Relaxed structures: P21/m HfS3(001) on F-43m InP(110)

4 cells of HfS3(001) on 3 of InP(110), with [010] along [1-1-2]; the film is strained by +0.4% and +0.0% in the plane and +0.1% along its normal. The learned potential PET-MAD placed the film on the substrate, for up to three pairs of terminations. DFT then relaxed up to 6 Å on each side of the interface, with the rest of the substrate held and the rest of the film rigid, and the same atoms of each slab alone.

The interface (24 Hf, 33 In, 33 P and 72 S atoms), relaxed in r2SCAN+rVV10:
162
Lattice="4.162 5.886 0 -8.3241 5.886 0 0 0 61.44" pbc="T T F"
P -2.083 4.235 6.765
P 2.079 4.235 6.765
P -2.083 10.121 6.765
In -4.165 5.468 7.426
In -0.003 5.468 7.426
In -4.165 11.354 7.426
In -2.078 2.93 8.986
In -6.24 8.816 8.986
In -2.078 8.816 8.986
P 0.002 1.466 9.085
P -4.16 7.352 9.085
P 0.002 7.352 9.085
P -2.08 4.383 11.119
P 2.082 4.383 11.119
P -2.08 10.269 11.119
In -4.16 5.865 11.179
In 0.002 5.865 11.179
In -4.16 11.752 11.179
P 0 1.472 13.225
In -2.081 2.943 13.225
In 2.081 2.943 13.225
P -4.162 7.357 13.225
P 0 7.357 13.225
In -2.081 8.829 13.225
In 0 0 15.306
P -6.243 4.414 15.306
P -2.081 4.415 15.306
P 2.081 4.415 15.306
In -4.162 5.886 15.306
In 0 5.886 15.306
P 0 1.472 17.387
In -2.081 2.943 17.387
In 2.081 2.943 17.387
P -4.162 7.357 17.387
P 0 7.357 17.387
In -2.081 8.829 17.387
In 0 0 19.469
P -6.243 4.414 19.469
P -2.081 4.415 19.469
P 2.081 4.415 19.469
In -4.162 5.886 19.469
In 0 5.886 19.469
P 0 1.472 21.549
In -2.081 2.943 21.549
In 2.081 2.943 21.549
P -4.162 7.357 21.549
P 0 7.357 21.549
In -2.081 8.829 21.549
P -2.085 4.396 23.64
P 2.081 4.388 23.649
In -4.163 5.879 23.611
In 0.002 5.869 23.603
P -2.082 10.284 23.639
In -4.164 11.759 23.604
P -0.002 1.482 25.689
P -4.155 7.365 25.702
P -0.002 7.362 25.689
In 2.083 2.945 25.778
In -2.086 2.951 25.762
In -2.075 8.842 25.761
In -4.144 5.508 27.407
In -0.003 5.493 27.375
In -4.162 11.378 27.366
P -2.074 4.209 27.984
P 2.08 4.239 27.976
P -2.074 10.129 27.961
S -3.967 6.243 30.893
S -0.313 8.096 30.907
S 0.167 3.333 30.961
S 2.18 6.321 31.037
S -6.457 8.021 31.035
S -4.434 11.021 30.958
S -2.263 5.074 31.131
S -2.014 9.271 31.129
Hf 2.025 4.225 32.548
Hf -0.055 1.292 32.553
Hf -4.221 4.222 32.561
Hf -2.135 7.177 32.573
S -2.14 2.753 33.466
S -6.296 5.704 33.465
S -0.05 5.703 33.467
S -4.223 8.639 33.465
S 0.982 2.762 34.409
S -3.19 5.705 34.418
S 3.071 5.696 34.406
S -1.085 8.637 34.423
Hf -1.096 4.227 35.321
Hf -5.258 7.17 35.321
Hf 0.985 7.17 35.321
Hf -3.177 10.113 35.321
S -1.297 2.154 36.873
S -2.981 3.369 36.867
S -5.459 5.097 36.873
S 0.784 5.097 36.873
S -7.143 6.312 36.867
S -0.9 6.312 36.867
S -3.378 8.04 36.873
S -5.062 9.255 36.867
S 0.859 2.83 39.938
S -0.826 4.041 39.949
S -3.303 5.773 39.938
S 2.94 5.773 39.938
S -4.988 6.984 39.949
S 1.255 6.984 39.949
S -1.222 8.716 39.938
S -2.907 9.927 39.949
Hf -1.022 1.961 41.494
Hf -5.184 4.904 41.494
Hf 1.059 4.904 41.494
Hf -3.103 7.847 41.494
S -3.099 3.436 42.4
S -7.261 6.379 42.4
S -1.018 6.379 42.4
S -5.18 9.322 42.4
S 0.021 3.433 43.344
S -4.141 6.376 43.344
S 2.102 6.376 43.344
S -2.06 9.319 43.344
Hf -2.059 4.908 44.251
Hf -6.221 7.851 44.251
Hf 0.022 7.851 44.251
Hf -4.14 10.794 44.251
S 0.218 1.107 45.797
S -2.259 2.835 45.803
S -3.944 4.05 45.797
S 2.299 4.05 45.797
S -6.421 5.778 45.803
S -0.178 5.778 45.803
S -1.863 6.993 45.797
S -4.34 8.721 45.803
S -0.104 3.511 48.868
S -1.789 4.722 48.88
S -4.266 6.454 48.868
S 1.977 6.454 48.868
S -5.951 7.665 48.88
S 0.292 7.665 48.88
S -2.185 9.397 48.868
S -3.87 10.608 48.88
Hf -1.984 2.642 50.424
Hf -6.146 5.585 50.424
Hf 0.097 5.585 50.424
Hf -4.065 8.528 50.424
S 0.098 1.169 51.323
S -4.064 4.112 51.323
S 2.179 4.112 51.323
S -1.983 7.055 51.323
S -0.942 4.112 52.266
S -5.104 7.055 52.266
S 1.139 7.055 52.266
S -3.023 9.998 52.266
Hf 1.137 2.643 53.168
Hf -3.025 5.586 53.168
Hf 3.218 5.586 53.168
Hf -0.944 8.529 53.168
S -0.753 1.777 54.711
S -3.224 3.516 54.722
S -4.915 4.72 54.711
S 1.328 4.72 54.711
S -7.386 6.459 54.722
S -1.143 6.459 54.722
S -2.834 7.663 54.711
S -5.305 9.402 54.722

The strained slab of P21/m HfS3(001) alone (24 Hf and 72 S atoms), relaxed in r2SCAN+rVV10:
96
Lattice="4.162 5.886 0 -8.3241 5.886 0 0 0 38.4" pbc="T T F"
S 0.136 3.355 7.34
S -2.327 5.096 7.335
S -4.026 6.298 7.34
S 2.216 6.298 7.341
S -6.489 8.039 7.335
S -0.246 8.04 7.335
S -1.946 9.242 7.341
S -4.408 10.983 7.335
Hf -0.053 1.281 8.89
Hf -4.215 4.224 8.89
Hf 2.028 4.224 8.89
Hf -2.134 7.167 8.89
S -2.134 2.752 9.797
S -6.296 5.696 9.797
S -0.053 5.696 9.797
S -4.215 8.639 9.797
S 0.987 2.753 10.743
S -3.175 5.696 10.743
S 3.068 5.696 10.743
S -1.094 8.639 10.743
Hf -1.094 4.223 11.65
Hf -5.256 7.166 11.65
Hf 0.987 7.166 11.65
Hf -3.175 10.109 11.65
S -1.294 2.15 13.202
S -2.979 3.365 13.196
S -5.456 5.093 13.202
S 0.787 5.093 13.202
S -7.141 6.308 13.196
S -0.898 6.308 13.196
S -3.375 8.036 13.202
S -5.06 9.251 13.196
S 0.861 2.826 16.267
S -0.824 4.037 16.279
S -3.301 5.769 16.267
S 2.942 5.769 16.267
S -4.986 6.98 16.279
S 1.257 6.98 16.279
S -1.22 8.712 16.267
S -2.905 9.923 16.279
Hf -1.019 1.957 17.823
Hf -5.181 4.9 17.823
Hf 1.062 4.9 17.823
Hf -3.1 7.843 17.823
S -3.097 3.432 18.729
S -7.259 6.375 18.729
S -1.016 6.375 18.729
S -5.178 9.318 18.729
S 0.023 3.429 19.673
S -4.139 6.372 19.673
S 2.104 6.372 19.673
S -2.058 9.315 19.673
Hf -2.057 4.904 20.581
Hf -6.219 7.846 20.581
Hf 0.024 7.846 20.581
Hf -4.138 10.79 20.581
S 0.22 1.103 22.126
S -2.257 2.831 22.133
S -3.942 4.046 22.126
S 2.301 4.046 22.126
S -6.419 5.774 22.133
S -0.176 5.774 22.133
S -1.861 6.989 22.126
S -4.338 8.717 22.133
S -0.102 3.507 25.198
S -1.787 4.718 25.209
S -4.264 6.45 25.198
S 1.979 6.45 25.198
S -5.949 7.661 25.209
S 0.294 7.661 25.209
S -2.182 9.393 25.198
S -3.868 10.604 25.209
Hf -1.982 2.638 26.754
Hf -6.144 5.581 26.754
Hf 0.099 5.581 26.754
Hf -4.063 8.524 26.754
S 0.1 1.165 27.652
S -4.062 4.108 27.652
S 2.181 4.108 27.652
S -1.981 7.051 27.652
S -0.94 4.108 28.595
S -5.102 7.051 28.595
S 1.141 7.051 28.595
S -3.021 9.994 28.595
Hf 1.139 2.639 29.497
Hf -3.023 5.582 29.497
Hf 3.22 5.582 29.497
Hf -0.942 8.525 29.497
S -0.751 1.773 31.04
S -4.913 4.716 31.04
S 1.33 4.716 31.04
S -2.832 7.659 31.04
S -3.222 3.512 31.052
S -7.384 6.455 31.052
S -1.141 6.455 31.052
S -5.303 9.398 31.052
